Hexagonal RbGaPH from first principles

This crystal was built from RbAlPH (P63mc; itself a constructed crystal) by replacing Al by Ga.

Structure relaxed by r2SCAN in our DFT code. Also run on that structure: the hybrid HSE06 (our DFT code). Relaxed separately: PBEsol (our DFT code).

Computing times, on virtual CPUs of a shared AMD EPYC server
Method | k-points | One run
r2SCAN (our DFT code) | 7×7×2 | 29 s on 1 CPU
PBEsol (our DFT code) | 7×7×2 | 23 s on 1 CPU
r2SCAN+D3(BJ) (our DFT code) | 7×7×2 | 90 s on 1 CPU
mBEEF (VASP) | 7×7×2 | not given
M05-2X (VASP) | 4×4×1 | not given
HSE06 (our DFT code) | 4×4×1 | 24 s on 1 CPU
One run is the wall time to compute the 8-atom cell from scratch, at fixed geometry with those k-points, plus any analysis of its bands, orbitals and charges, which differs between methods.

The formation energy's elemental references include orthorhombic P.

The crystal is hexagonal (P63mc). Its primitive cell in extended XYZ format, in Å:
8
Lattice="-1.9778 -3.4256 0 3.9556 0 0 0 0 12.6817" pbc="T T T"
H 0 0 1.418
H 0 0 7.758
Ga 0 0 3.05
Ga 0 0 9.391
P 1.978 -1.142 3.798
P 0 -2.284 10.139
Rb 1.978 -1.142 12.673
Rb 0 -2.284 6.333

Rb has 3 H at 2.69 Å; Ga has 1 H at 1.63 and 3 P at 2.40 Å.

Property | Method and value
Band gap (eV) | r2SCAN gives 2.21, HSE06 gives 2.65, PBEsol gives 1.76
Formation energy (eV/atom) | r2SCAN gives −0.476, PBEsol gives −0.381
Volume per atom (Å³) | r2SCAN gives 21.48, PBEsol gives 21.00
Mean static permittivity | r2SCAN gives 8.7, PBEsol gives 9.7
Bulk modulus (GPa) | PBEsol gives 40
Harmonic-mean electron mass (m_e) | r2SCAN gives 0.164, PBEsol gives 0.143

In r2SCAN the gap is direct; the valence edge is mainly P p; the conduction edge is mainly Ga s and P s. M05-2X typically makes a semiconductor's gap 2.1 eV too wide. The hybrid M05-2X in the program VASP disagrees on the band gap, giving 4.73 eV.

At 0 K, r2SCAN finds no imaginary vibration at the zone centre.